Relaxed structures from a DFT study of interstitial B at the (011) twin boundary in C54 TiSi2

They can include metastable forms and reference structures, such as a clean host or a free molecule. Learned potentials proposed many of the starting structures, and made any amorphous part.

A periodic cell (BSi128Ti64), relaxed in r2SCAN with the first 40 atoms held:
193
Lattice="9.5577 5.9227 0 -9.5577 5.9227 0 0 0 23.9105" pbc="T T T"
Ti -0.637 1.711 0
Ti -4.143 4.672 0
Ti 0.637 4.673 0
Ti 5.416 4.672 0
Ti -5.416 7.634 0
Ti -0.637 7.634 0
Ti 4.142 7.634 0
Ti 0.637 10.595 0
Si -3 2.649 1.154
Si 1.779 2.649 1.154
Si -6.558 5.611 1.154
Si -1.779 5.611 1.154
Si 3 5.611 1.154
Si 7.779 5.611 1.154
Si -3 8.572 1.154
Si 1.779 8.572 1.154
Si 0.604 0.649 1.992
Si -5.383 3.61 1.992
Si -0.604 3.61 1.992
Si 4.175 3.611 1.992
Si -4.175 6.572 1.992
Si 0.604 6.572 1.992
Si 5.383 6.572 1.992
Si -0.604 9.533 1.992
Si 0.604 0.649 21.918
Si -5.383 3.61 21.918
Si -0.604 3.61 21.918
Si 4.175 3.611 21.918
Si -4.175 6.572 21.918
Si 0.604 6.572 21.918
Si 5.383 6.572 21.918
Si -0.604 9.533 21.918
Si -3 2.649 22.756
Si 1.779 2.649 22.756
Si -6.558 5.611 22.756
Si -1.779 5.611 22.756
Si 3 5.611 22.756
Si 7.779 5.611 22.756
Si -3 8.572 22.756
Si 1.779 8.572 22.756
Ti -1.779 1.572 3.026
Ti -3.001 4.532 3.024
Ti 1.777 4.532 3.024
Ti 6.556 4.532 3.024
Ti -6.558 7.495 3.025
Ti -1.779 7.495 3.025
Ti 3 7.495 3.025
Ti 1.777 10.455 3.025
Si 0.589 2.502 3.977
Si -5.37 5.463 3.974
Si -0.591 5.463 3.974
Si 4.187 5.463 3.974
Si -4.191 8.425 3.976
Si 0.589 8.425 3.976
Si 5.367 8.426 3.977
Si -0.592 11.386 3.974
Si -1.79 3.514 5.018
Si 2.989 3.514 5.019
Si -7.772 6.475 5.018
Si -2.994 6.475 5.017
Si 1.785 6.475 5.018
Si 6.564 6.475 5.018
Si -1.79 9.437 5.018
Si 2.989 9.437 5.019
Ti -0.599 1.471 5.97
Ti -4.186 4.435 5.973
Ti 0.593 4.434 5.972
Ti 5.371 4.435 5.973
Ti -5.379 7.394 5.971
Ti -0.6 7.393 5.969
Ti 4.179 7.394 5.971
Ti 0.593 10.357 5.971
Si -2.995 2.391 6.924
Si 1.784 2.391 6.924
Si -6.572 5.353 6.926
Si -1.793 5.354 6.924
Si 2.987 5.352 6.925
Si 7.765 5.353 6.924
Si -2.996 8.315 6.923
Si 1.783 8.314 6.923
Si 0.586 0.441 7.967
Si -5.374 3.403 7.966
Si -0.598 3.404 7.964
Si 4.184 3.404 7.967
Si -4.194 6.366 7.968
Si 0.585 6.364 7.965
Si 5.364 6.366 7.97
Si -0.596 9.323 7.963
Ti -1.783 1.371 8.921
Ti -3.007 4.335 8.917
Ti 1.772 4.335 8.918
Ti 6.551 4.333 8.918
Ti -6.563 7.297 8.921
Ti -1.786 7.297 8.918
Ti 2.996 7.296 8.917
Ti 1.773 10.252 8.919
Si 0.594 2.295 9.939
Si -5.387 5.257 9.949
Si -0.612 5.262 9.944
Si 0.595 8.21 9.944
Si -0.614 11.164 9.937
Si 4.169 5.255 9.95
Si -4.182 8.221 9.952
Si 5.377 8.221 9.951
Si -1.781 3.261 10.785
Si 2.993 3.26 10.789
Si -7.797 6.213 10.781
Si -3.009 6.221 10.789
Si 1.78 6.224 10.793
Si 6.542 6.221 10.793
Si -1.791 9.177 10.793
Si 3.001 9.176 10.787
Ti -0.657 1.209 11.911
Ti -4.149 4.199 11.948
Ti 0.626 4.21 11.937
Ti -5.422 7.157 11.943
Ti -0.642 7.155 11.946
Ti 0.628 10.088 11.924
Ti 5.405 4.202 11.954
Ti 4.143 7.15 11.95
Si -1.792 3.256 13.086
Si 3.027 3.292 13.095
Si -7.74 6.14 13.08
Si -3.015 6.233 13.093
Si 1.782 6.207 13.106
Si 6.563 6.23 13.108
Si -1.804 9.165 13.099
Si 3.006 9.171 13.09
Si 0.703 2.275 13.69
Si -5.399 5.267 13.942
Si -0.614 5.257 13.928
Si -4.194 8.219 13.944
Si 0.596 8.204 13.939
Si 5.382 8.221 13.945
Si -0.623 11.167 13.884
Si 4.177 5.27 13.952
Ti -1.722 1.394 14.986
Ti 1.738 4.283 15
Ti 6.55 4.33 14.978
Ti -3.022 4.355 14.966
Ti -6.625 7.318 14.983
Ti -1.796 7.298 14.976
Ti 2.996 7.298 14.977
Ti 1.79 10.217 14.962
B 0.587 2.204 15.729
Si -5.369 3.403 15.931
Si 4.193 3.41 15.93
Si -0.805 3.639 15.944
Si -9.077 6.107 15.93
Si -4.224 6.388 15.919
Si 0.583 6.368 15.929
Si 5.376 6.371 15.926
Si -0.596 9.306 15.937
Si -3.002 2.398 16.975
Si -6.572 5.339 16.972
Si 2.986 5.344 16.968
Si 7.748 5.342 16.989
Si -1.889 5.453 17.019
Si -2.999 8.315 16.984
Si 1.791 8.305 16.98
Si 1.969 2.405 17.189
Ti -0.568 1.501 17.874
Ti -4.193 4.443 17.933
Ti 0.59 4.449 17.937
Ti 5.378 4.451 17.93
Ti -5.372 7.39 17.949
Ti -0.594 7.404 17.939
Ti 4.188 7.394 17.927
Ti 0.593 10.349 17.933
Si -1.793 3.515 18.875
Si -7.771 6.457 18.891
Si -3.022 6.487 18.932
Si 1.789 6.478 18.888
Si 6.579 6.494 18.882
Si -1.787 9.438 18.892
Si 2.991 9.435 18.889
Si 3.07 3.567 18.963
Si 0.587 2.503 19.929
Si -5.372 5.455 19.944
Si -0.592 5.466 19.931
Si 4.223 5.509 19.935
Si -4.187 8.439 19.947
Si 0.59 8.426 19.937
Si 5.366 8.432 19.928
Si -0.591 11.396 19.924
Ti -1.774 1.579 20.88
Ti -3 4.531 20.886
Ti 1.775 4.538 20.89
Ti 6.563 4.541 20.882
Ti -6.559 7.496 20.881
Ti -1.777 7.498 20.886
Ti 2.999 7.501 20.881
Ti 1.779 10.454 20.886

A periodic cell (BSi128Ti64), relaxed in r2SCAN with the first 40 atoms held:
193
Lattice="9.5577 5.9227 0 -9.5577 5.9227 0 0 0 23.9105" pbc="T T T"
Ti -0.637 1.711 0
Ti -4.143 4.672 0
Ti 0.637 4.673 0
Ti 5.416 4.672 0
Ti -5.416 7.634 0
Ti -0.637 7.634 0
Ti 4.142 7.634 0
Ti 0.637 10.595 0
Si -3 2.649 1.154
Si 1.779 2.649 1.154
Si -6.558 5.611 1.154
Si -1.779 5.611 1.154
Si 3 5.611 1.154
Si 7.779 5.611 1.154
Si -3 8.572 1.154
Si 1.779 8.572 1.154
Si 0.604 0.649 1.992
Si -5.383 3.61 1.992
Si -0.604 3.61 1.992
Si 4.175 3.611 1.992
Si -4.175 6.572 1.992
Si 0.604 6.572 1.992
Si 5.383 6.572 1.992
Si -0.604 9.533 1.992
Si 0.604 0.649 21.918
Si -5.383 3.61 21.918
Si -0.604 3.61 21.918
Si 4.175 3.611 21.918
Si -4.175 6.572 21.918
Si 0.604 6.572 21.918
Si 5.383 6.572 21.918
Si -0.604 9.533 21.918
Si -3 2.649 22.756
Si 1.779 2.649 22.756
Si -6.558 5.611 22.756
Si -1.779 5.611 22.756
Si 3 5.611 22.756
Si 7.779 5.611 22.756
Si -3 8.572 22.756
Si 1.779 8.572 22.756
Ti -1.779 1.573 3.026
Ti -3.001 4.533 3.025
Ti 1.778 4.533 3.025
Ti 6.557 4.533 3.025
Ti -6.557 7.496 3.026
Ti -1.779 7.496 3.026
Ti 3 7.496 3.025
Ti 1.778 10.456 3.025
Si 0.588 2.505 3.977
Si -5.37 5.464 3.974
Si -0.591 5.465 3.974
Si 4.188 5.465 3.975
Si -4.19 8.427 3.977
Si 0.589 8.427 3.977
Si 5.368 8.426 3.977
Si -0.591 11.388 3.975
Si -1.788 3.516 5.018
Si 2.991 3.516 5.018
Si -7.772 6.476 5.017
Si -2.994 6.476 5.017
Si 1.786 6.478 5.017
Si 6.565 6.478 5.019
Si -1.788 9.439 5.018
Si 2.991 9.438 5.018
Ti -0.598 1.474 5.972
Ti -4.185 4.435 5.972
Ti 0.595 4.438 5.971
Ti 5.373 4.438 5.974
Ti -5.378 7.396 5.971
Ti -0.598 7.397 5.972
Ti 4.181 7.396 5.974
Ti 0.595 10.358 5.971
Si -2.993 2.394 6.924
Si 1.785 2.396 6.923
Si -6.572 5.354 6.924
Si -1.792 5.357 6.924
Si 2.986 5.356 6.922
Si 7.769 5.355 6.924
Si -2.994 8.317 6.922
Si 1.785 8.316 6.925
Si 0.59 0.443 7.967
Si -5.376 3.404 7.962
Si -0.595 3.411 7.963
Si 4.183 3.406 7.965
Si -4.19 6.366 7.965
Si 0.587 6.37 7.967
Si 5.366 6.37 7.969
Si -0.591 9.329 7.966
Ti -1.779 1.381 8.918
Ti -3.004 4.338 8.919
Ti 1.775 4.343 8.92
Ti 6.552 4.333 8.914
Ti -6.559 7.295 8.913
Ti -1.781 7.301 8.917
Ti 2.996 7.298 8.923
Ti 1.778 10.254 8.924
Si 0.606 2.302 9.927
Si -5.387 5.258 9.944
Si 4.157 5.252 9.939
Si -4.175 8.213 9.941
Si -0.608 11.186 9.944
Si -0.609 5.266 9.951
Si 0.598 8.223 9.957
Si 5.361 8.243 9.959
Si 6.485 6.229 10.73
Si 3.004 3.244 10.771
Si -1.779 3.269 10.79
Si -7.781 6.219 10.786
Si -2.996 6.226 10.793
Si 1.769 6.224 10.796
Si -1.779 9.177 10.783
Si 3.002 9.179 10.801
Ti -0.6 1.259 11.931
Ti -4.151 4.21 11.939
Ti 0.615 4.192 11.944
Ti 5.395 4.198 11.929
Ti -5.408 7.143 11.935
Ti 0.625 10.123 11.947
Ti 4.155 7.136 11.993
Ti -0.639 7.163 11.956
Si 7.033 5.903 12.927
Si 2.847 3.112 13.059
Si -1.801 3.257 13.092
Si -7.763 6.228 13.093
Si -3.006 6.232 13.101
Si 1.74 6.236 13.103
Si -1.784 9.194 13.104
Si 2.973 9.191 13.102
Si 3.932 5.074 13.847
Si -5.387 5.269 13.944
Si -0.618 5.253 13.948
Si -4.199 8.233 13.939
Si 5.329 8.414 13.921
Si 0.564 2.284 13.969
Si 0.604 8.226 13.957
Si -0.496 11.153 14.025
B 5.432 6.408 14.111
Ti -1.837 1.35 14.955
Ti 1.768 4.324 14.983
Ti -2.99 4.36 14.996
Ti 6.534 4.369 14.976
Ti -6.572 7.29 14.996
Ti -1.785 7.307 14.972
Ti 3.046 7.283 14.963
Ti 1.783 10.265 14.994
Si -0.611 3.395 15.936
Si 4.174 3.411 15.933
Si -4.196 6.377 15.933
Si 0.59 6.368 15.926
Si -0.592 9.318 15.947
Si 0.598 0.46 15.967
Si -5.365 3.408 15.955
Si 5.454 6.364 16.152
Si -2.973 2.437 16.987
Si 1.785 2.401 16.992
Si 7.783 5.346 16.995
Si -6.572 5.357 16.994
Si -1.789 5.364 16.988
Si 2.981 5.356 16.989
Si -2.992 8.317 16.975
Si 1.799 8.308 16.971
Ti -0.601 1.475 17.946
Ti 0.589 4.441 17.929
Ti 5.37 4.432 17.932
Ti -4.185 4.454 17.941
Ti -5.377 7.399 17.934
Ti -0.593 7.401 17.931
Ti 0.596 10.357 17.931
Ti 4.171 7.411 17.957
Si -1.778 3.524 18.901
Si 2.988 3.516 18.893
Si -7.775 6.479 18.895
Si -2.991 6.487 18.892
Si 1.781 6.48 18.892
Si 6.568 6.475 18.903
Si -1.79 9.434 18.894
Si 2.987 9.449 18.893
Si 0.589 2.507 19.934
Si -5.369 5.47 19.939
Si -0.586 5.471 19.933
Si 4.187 5.463 19.937
Si -4.19 8.426 19.934
Si 0.588 8.428 19.932
Si 5.37 8.432 19.939
Si -0.587 11.385 19.937
Ti -1.776 1.575 20.884
Ti -3.001 4.536 20.886
Ti 1.778 4.533 20.886
Ti 6.557 4.533 20.887
Ti -6.557 7.499 20.884
Ti -1.778 7.498 20.884
Ti 3.001 7.498 20.881
Ti 1.776 10.456 20.887

A periodic cell (BSi128Ti64), relaxed in r2SCAN with the first 40 atoms held:
193
Lattice="9.5577 5.9227 0 -9.5577 5.9227 0 0 0 23.9105" pbc="T T T"
Ti -0.637 1.711 0
Ti -4.143 4.672 0
Ti 0.637 4.673 0
Ti 5.416 4.672 0
Ti -5.416 7.634 0
Ti -0.637 7.634 0
Ti 4.142 7.634 0
Ti 0.637 10.595 0
Si -3 2.649 1.154
Si 1.779 2.649 1.154
Si -6.558 5.611 1.154
Si -1.779 5.611 1.154
Si 3 5.611 1.154
Si 7.779 5.611 1.154
Si -3 8.572 1.154
Si 1.779 8.572 1.154
Si 0.604 0.649 1.992
Si -5.383 3.61 1.992
Si -0.604 3.61 1.992
Si 4.175 3.611 1.992
Si -4.175 6.572 1.992
Si 0.604 6.572 1.992
Si 5.383 6.572 1.992
Si -0.604 9.533 1.992
Si 0.604 0.649 21.918
Si -5.383 3.61 21.918
Si -0.604 3.61 21.918
Si 4.175 3.611 21.918
Si -4.175 6.572 21.918
Si 0.604 6.572 21.918
Si 5.383 6.572 21.918
Si -0.604 9.533 21.918
Si -3 2.649 22.756
Si 1.779 2.649 22.756
Si -6.558 5.611 22.756
Si -1.779 5.611 22.756
Si 3 5.611 22.756
Si 7.779 5.611 22.756
Si -3 8.572 22.756
Si 1.779 8.572 22.756
Ti -1.777 1.575 3.027
Ti -3.001 4.536 3.026
Ti 1.778 4.535 3.027
Ti 6.558 4.536 3.027
Ti -6.557 7.498 3.027
Ti -1.779 7.499 3.028
Ti 3.002 7.499 3.026
Ti 1.779 10.459 3.027
Si 0.59 2.505 3.979
Si -5.369 5.469 3.976
Si -0.591 5.469 3.975
Si 4.192 5.467 3.975
Si -4.194 8.436 3.978
Si 0.59 8.43 3.977
Si 5.369 8.431 3.977
Si -0.588 11.391 3.978
Si -1.786 3.519 5.017
Si 2.991 3.523 5.024
Si -7.77 6.486 5.025
Si -3.002 6.486 5.012
Si 1.788 6.481 5.013
Si 6.568 6.48 5.02
Si -1.789 9.444 5.02
Si 2.992 9.445 5.02
Ti -0.593 1.478 5.98
Ti -4.185 4.446 5.978
Ti 0.597 4.446 5.97
Ti 5.373 4.441 5.978
Ti -5.38 7.406 5.974
Ti -0.6 7.405 5.973
Ti 4.185 7.405 5.971
Ti 0.595 10.366 5.982
Si -2.984 2.406 6.923
Si 1.791 2.396 6.93
Si -6.566 5.37 6.933
Si -1.812 5.386 6.923
Si 2.993 5.368 6.923
Si 7.768 5.358 6.929
Si -2.996 8.324 6.93
Si 1.786 8.314 6.913
Si -0.642 3.455 7.928
Si 5.388 6.38 7.949
Si 0.593 0.439 7.989
Si -5.368 3.408 7.965
Si 4.182 3.412 7.985
Si -4.209 6.385 7.977
Si 0.582 6.38 7.967
Si -0.601 9.328 7.97
Ti -1.764 1.383 8.933
Ti 6.557 4.344 8.93
Ti -3.003 4.352 8.926
Ti 1.779 4.366 8.9
Ti -1.793 7.303 8.933
Ti 2.993 7.315 8.921
Ti 1.775 10.228 8.894
Ti -6.598 7.333 8.998
Si 0.513 2.321 9.789
Si -5.359 5.255 9.944
Si 4.249 5.354 9.922
Si -0.598 5.257 9.96
Si -4.174 8.221 9.959
Si 0.593 8.212 9.962
Si 5.39 8.225 9.96
Si -0.598 11.171 9.978
Si -1.785 3.276 10.807
Si 3.108 3.422 10.795
Si -7.662 5.958 10.825
Si -3.005 6.226 10.811
Si 1.783 6.22 10.801
Si 6.577 6.234 10.812
Si -1.789 9.183 10.809
Si 2.995 9.18 10.801
B 1.723 1.976 11.483
Ti -0.54 1.277 11.948
Ti 0.665 4.143 11.942
Ti -5.488 7.18 11.94
Ti -4.146 4.193 11.959
Ti 5.385 4.199 11.958
Ti -0.637 7.155 11.955
Ti 4.153 7.17 11.958
Ti 0.622 10.083 11.983
Si -1.771 3.252 13.11
Si 3.031 3.297 13.138
Si -7.809 6.227 13.105
Si -3.003 6.211 13.112
Si 1.778 6.222 13.105
Si 6.562 6.225 13.118
Si -1.785 9.18 13.114
Si 2.993 9.182 13.113
Si -0.602 5.254 13.943
Si 0.589 2.295 14.039
Si -5.396 5.262 13.951
Si 4.198 5.298 13.972
Si -4.178 8.204 13.953
Si 0.595 8.204 13.963
Si 5.386 8.226 13.952
Si -0.612 11.177 13.954
Ti -1.776 1.375 14.988
Ti -2.999 4.335 14.983
Ti 1.777 4.337 14.989
Ti 6.552 4.333 14.986
Ti -6.568 7.294 14.992
Ti -1.787 7.294 14.981
Ti 2.993 7.306 14.986
Ti 1.775 10.238 15.004
Si 0.586 0.428 15.948
Si -5.369 3.404 15.94
Si 4.184 3.399 15.936
Si -4.197 6.364 15.936
Si 0.585 6.365 15.938
Si 5.372 6.367 15.947
Si -0.6 9.324 15.94
Si -0.604 3.415 15.953
Si -2.991 2.397 16.984
Si 1.78 2.392 16.988
Si -6.569 5.349 16.988
Si -1.796 5.358 16.984
Si 2.987 5.354 16.981
Si 7.764 5.351 16.985
Si -2.995 8.314 16.981
Si 1.784 8.309 16.989
Ti -0.6 1.469 17.942
Ti -4.183 4.438 17.933
Ti 0.594 4.438 17.937
Ti 5.371 4.437 17.932
Ti -5.381 7.393 17.934
Ti -0.599 7.393 17.937
Ti 4.181 7.393 17.936
Ti 0.593 10.358 17.931
Si -1.789 3.515 18.892
Si 2.989 3.516 18.889
Si -7.772 6.476 18.891
Si -2.996 6.478 18.891
Si 1.786 6.475 18.893
Si 6.564 6.475 18.892
Si -1.791 9.435 18.891
Si 2.99 9.436 18.892
Si 0.589 2.504 19.933
Si -5.37 5.464 19.933
Si -0.591 5.464 19.935
Si 4.188 5.463 19.933
Si -4.193 8.428 19.931
Si 0.589 8.426 19.932
Si 5.367 8.427 19.932
Si -0.59 11.384 19.934
Ti -1.779 1.573 20.882
Ti -3.001 4.532 20.885
Ti 1.778 4.531 20.886
Ti 6.557 4.532 20.885
Ti -6.557 7.496 20.883
Ti -1.779 7.496 20.883
Ti 3 7.495 20.884
Ti 1.778 10.454 20.887

A periodic cell (BSi128Ti64), relaxed in r2SCAN with the first 40 atoms held:
193
Lattice="9.5577 5.9227 0 -9.5577 5.9227 0 0 0 23.9105" pbc="T T T"
Ti -0.637 1.711 0
Ti -4.143 4.672 0
Ti 0.637 4.673 0
Ti 5.416 4.672 0
Ti -5.416 7.634 0
Ti -0.637 7.634 0
Ti 4.142 7.634 0
Ti 0.637 10.595 0
Si -3 2.649 1.154
Si 1.779 2.649 1.154
Si -6.558 5.611 1.154
Si -1.779 5.611 1.154
Si 3 5.611 1.154
Si 7.779 5.611 1.154
Si -3 8.572 1.154
Si 1.779 8.572 1.154
Si 0.604 0.649 1.992
Si -5.383 3.61 1.992
Si -0.604 3.61 1.992
Si 4.175 3.611 1.992
Si -4.175 6.572 1.992
Si 0.604 6.572 1.992
Si 5.383 6.572 1.992
Si -0.604 9.533 1.992
Si 0.604 0.649 21.918
Si -5.383 3.61 21.918
Si -0.604 3.61 21.918
Si 4.175 3.611 21.918
Si -4.175 6.572 21.918
Si 0.604 6.572 21.918
Si 5.383 6.572 21.918
Si -0.604 9.533 21.918
Si -3 2.649 22.756
Si 1.779 2.649 22.756
Si -6.558 5.611 22.756
Si -1.779 5.611 22.756
Si 3 5.611 22.756
Si 7.779 5.611 22.756
Si -3 8.572 22.756
Si 1.779 8.572 22.756
Ti -1.779 1.572 3.027
Ti -3.001 4.533 3.026
Ti 1.778 4.532 3.025
Ti 6.557 4.533 3.027
Ti -6.558 7.495 3.027
Ti -1.78 7.495 3.027
Ti 3 7.495 3.026
Ti 1.778 10.455 3.025
Si 0.589 2.502 3.977
Si -5.37 5.464 3.976
Si -0.591 5.464 3.974
Si 4.188 5.463 3.976
Si -4.193 8.426 3.979
Si 0.588 8.424 3.978
Si 5.367 8.425 3.978
Si -0.59 11.385 3.976
Si -1.789 3.516 5.019
Si 2.989 3.517 5.022
Si -7.772 6.475 5.019
Si -2.995 6.477 5.019
Si 1.787 6.474 5.017
Si 6.563 6.475 5.019
Si -1.791 9.436 5.021
Si 2.99 9.437 5.019
Ti -0.6 1.471 5.97
Ti -4.183 4.436 5.975
Ti 0.594 4.436 5.972
Ti 5.372 4.434 5.977
Ti -5.381 7.395 5.979
Ti -0.6 7.395 5.976
Ti 4.181 7.395 5.976
Ti 0.593 10.356 5.978
Si -2.99 2.396 6.925
Si 1.78 2.392 6.923
Si -6.569 5.349 6.924
Si -1.796 5.358 6.928
Si 2.988 5.354 6.93
Si 7.763 5.352 6.927
Si -2.996 8.313 6.929
Si 1.785 8.308 6.92
Si 0.586 0.428 7.964
Si -5.368 3.404 7.97
Si -0.604 3.415 7.958
Si 4.183 3.401 7.975
Si -4.196 6.364 7.976
Si 0.585 6.365 7.975
Si 5.373 6.368 7.966
Si -0.601 9.324 7.97
Ti -1.776 1.373 8.921
Ti -2.999 4.336 8.929
Ti 1.777 4.338 8.923
Ti 6.552 4.334 8.926
Ti -6.569 7.293 8.918
Ti -1.786 7.293 8.929
Ti 2.994 7.305 8.922
Ti 1.775 10.24 8.909
Si 0.588 2.297 9.872
Si 4.198 5.297 9.938
Si 0.594 8.203 9.948
Si -5.395 5.261 9.96
Si -0.601 5.253 9.967
Si -4.179 8.203 9.958
Si 5.385 8.224 9.958
Si -0.611 11.177 9.958
Si -1.771 3.251 10.802
Si 3.031 3.299 10.773
Si -7.808 6.229 10.809
Si -3.003 6.213 10.8
Si 1.779 6.224 10.807
Si 6.562 6.226 10.794
Si -1.786 9.179 10.798
Si 2.993 9.18 10.798
Ti 0.622 10.083 11.928
Ti -0.54 1.277 11.965
Ti 0.665 4.143 11.968
Ti -4.146 4.193 11.951
Ti 5.384 4.199 11.953
Ti -5.49 7.18 11.972
Ti -0.637 7.155 11.959
Ti 4.153 7.17 11.955
B 1.721 1.97 12.415
Si -1.783 3.277 13.105
Si 3.101 3.421 13.115
Si -7.666 5.957 13.09
Si -3.006 6.225 13.101
Si 1.781 6.22 13.11
Si 6.575 6.233 13.101
Si -1.789 9.183 13.102
Si 2.996 9.181 13.111
Si -0.599 5.258 13.95
Si -0.599 11.171 13.934
Si -5.36 5.256 13.965
Si 4.247 5.354 13.988
Si -4.175 8.222 13.951
Si 0.593 8.212 13.951
Si 5.391 8.227 13.951
Si 0.517 2.323 14.119
Ti -6.597 7.333 14.912
Ti -1.763 1.385 14.976
Ti 6.557 4.343 14.982
Ti -3.003 4.351 14.986
Ti 1.778 4.366 15.013
Ti -1.794 7.304 14.977
Ti 2.993 7.316 14.989
Ti 1.775 10.226 15.019
Si 0.592 0.439 15.921
Si -5.368 3.407 15.945
Si 4.183 3.41 15.927
Si -4.209 6.385 15.934
Si 0.581 6.38 15.945
Si -0.601 9.327 15.941
Si -0.642 3.454 15.982
Si 5.387 6.378 15.963
Si -2.984 2.407 16.986
Si 1.791 2.396 16.981
Si -6.566 5.368 16.98
Si -1.812 5.385 16.989
Si 2.993 5.368 16.989
Si 7.769 5.357 16.982
Si -2.995 8.325 16.98
Si 1.785 8.314 16.997
Ti -0.592 1.476 17.931
Ti -4.185 4.448 17.931
Ti 0.598 4.448 17.939
Ti 5.374 4.443 17.931
Ti -5.38 7.404 17.939
Ti -0.6 7.403 17.941
Ti 4.185 7.403 17.941
Ti 0.595 10.367 17.928
Si -1.787 3.518 18.894
Si 2.991 3.522 18.888
Si -7.77 6.487 18.885
Si -3.003 6.486 18.899
Si 1.787 6.481 18.897
Si 6.569 6.481 18.889
Si -1.789 9.444 18.891
Si 2.992 9.444 18.891
Si 0.59 2.507 19.931
Si -5.369 5.469 19.934
Si -0.591 5.469 19.934
Si 4.191 5.468 19.934
Si -4.193 8.437 19.932
Si 0.591 8.432 19.933
Si 5.369 8.432 19.934
Si -0.588 11.391 19.931
Ti -1.777 1.575 20.882
Ti -3.001 4.535 20.887
Ti 1.778 4.534 20.885
Ti 6.558 4.535 20.885
Ti -6.557 7.499 20.883
Ti -1.778 7.5 20.881
Ti 3.002 7.499 20.883
Ti 1.779 10.458 20.885
